Relaxed structures: Pm-3m RuAl(100) on Pm-3m MgAg(100)

5 cells of RuAl(100) on 4 of MgAg(100), with [02-1] along [010]; the film is strained by −1.3% and −1.3% in the plane and +1.5% along its normal. The learned potential PET-MAD placed the film on the substrate, for up to three pairs of terminations. DFT then relaxed up to 6 Å on each side of the interface, with the rest of the substrate held and the rest of the film rigid, and the same atoms of each slab alone.

The strained slab of Pm-3m RuAl(100) alone (20 Al and 20 Ru atoms), relaxed in r2SCAN+rVV10:
40
Lattice="6.5716 0 0 0 6.5716 0 0 0 24" pbc="T T F"
Ru 3.667 4.691 6.844
Ru 2.619 0.558 6.881
Ru 5.257 1.89 6.888
Ru 1.225 3.696 6.861
Ru 0.216 6.113 6.905
Al 4.592 0.026 8.348
Al 0.688 1.522 8.332
Al 3.236 2.685 8.284
Al 5.789 4.037 8.27
Al 1.98 5.367 8.509
Ru 2.618 0.779 9.836
Ru 5.226 2.056 9.785
Ru 1.264 3.401 9.822
Ru 3.931 4.668 9.838
Ru 6.547 6.032 9.805
Al 4.578 0.096 11.328
Al 0.624 1.419 11.325
Al 3.257 2.73 11.332
Al 5.89 4.039 11.329
Al 1.947 5.364 11.335
Ru 2.602 0.758 12.818
Ru 5.231 2.072 12.818
Ru 1.288 3.387 12.818
Ru 3.916 4.701 12.818
Ru 6.545 6.016 12.818
Al 4.573 0.101 14.289
Al 0.63 1.416 14.289
Al 3.259 2.73 14.289
Al 5.887 4.044 14.289
Al 1.944 5.359 14.289
Ru 2.601 0.758 15.843
Ru 5.23 2.072 15.843
Ru 1.287 3.386 15.843
Ru 3.915 4.701 15.843
Ru 6.544 6.015 15.843
Al 4.572 0.103 17.145
Al 0.629 1.418 17.145
Al 3.258 2.732 17.145
Al 5.886 4.046 17.145
Al 1.943 5.361 17.145

The interface (16 Ag, 20 Al, 16 Mg and 20 Ru atoms), relaxed in r2SCAN+rVV10:
72
Lattice="6.5716 0 0 0 6.5716 0 0 0 38.4" pbc="T T F"
Mg -0.001 0 7.399
Mg 3.285 0 7.399
Mg -0.001 3.285 7.399
Mg 3.285 3.285 7.399
Ag 1.643 1.644 8.945
Ag 4.929 1.644 8.945
Ag 1.643 4.93 8.945
Ag 4.929 4.93 8.945
Mg 0 0 10.613
Mg 3.286 0 10.613
Mg 0 3.285 10.613
Mg 3.286 3.285 10.613
Ag 1.643 1.643 12.212
Ag 4.929 1.643 12.212
Ag 1.643 4.929 12.212
Ag 4.929 4.929 12.212
Mg 0 0 13.855
Mg 3.286 0 13.855
Mg 0 3.286 13.855
Mg 3.286 3.286 13.855
Ag 1.732 1.578 15.508
Ag 4.859 1.553 15.514
Ag 1.708 5.014 15.505
Ag 4.842 4.998 15.511
Mg 6.568 3.285 16.94
Mg 0.009 0.001 17.043
Mg 3.281 3.29 17.042
Ag 5.593 1.536 18.867
Ag 1.739 2.303 18.864
Ag 4.825 4.25 18.872
Ag 0.969 5.022 18.87
Mg 3.282 6.563 19.155
Ru 1.069 0.597 20.801
Ru 3.884 2.205 20.802
Ru 2.679 4.349 20.801
Ru 5.495 5.963 20.802
Ru 6.57 3.276 20.855
Al 3.281 6.564 22.125
Al 5.84 1.38 22.361
Al 1.895 2.55 22.362
Al 4.671 4.006 22.359
Al 0.724 5.177 22.36
Ru 1.316 0.615 23.775
Ru 3.905 1.959 23.775
Ru 6.568 3.278 23.844
Ru 2.659 4.598 23.774
Ru 5.248 5.941 23.775
Al 5.908 1.303 25.297
Al 1.971 2.618 25.297
Al 4.593 3.938 25.297
Al 0.656 5.253 25.297
Al 3.282 6.564 25.294
Ru 1.311 0.65 26.794
Ru 3.939 1.964 26.794
Ru 6.568 3.278 26.794
Ru 2.625 4.593 26.794
Ru 5.254 5.907 26.794
Al 5.91 1.307 28.265
Al 1.967 2.621 28.265
Al 4.596 3.936 28.265
Al 0.653 5.25 28.265
Al 3.282 6.564 28.265
Ru 1.31 0.649 29.819
Ru 3.938 1.963 29.819
Ru 6.567 3.278 29.819
Ru 2.624 4.592 29.819
Ru 5.252 5.907 29.819
Al 5.91 1.309 31.121
Al 1.966 2.623 31.121
Al 4.595 3.938 31.121
Al 0.652 5.252 31.121
Al 3.281 6.566 31.121
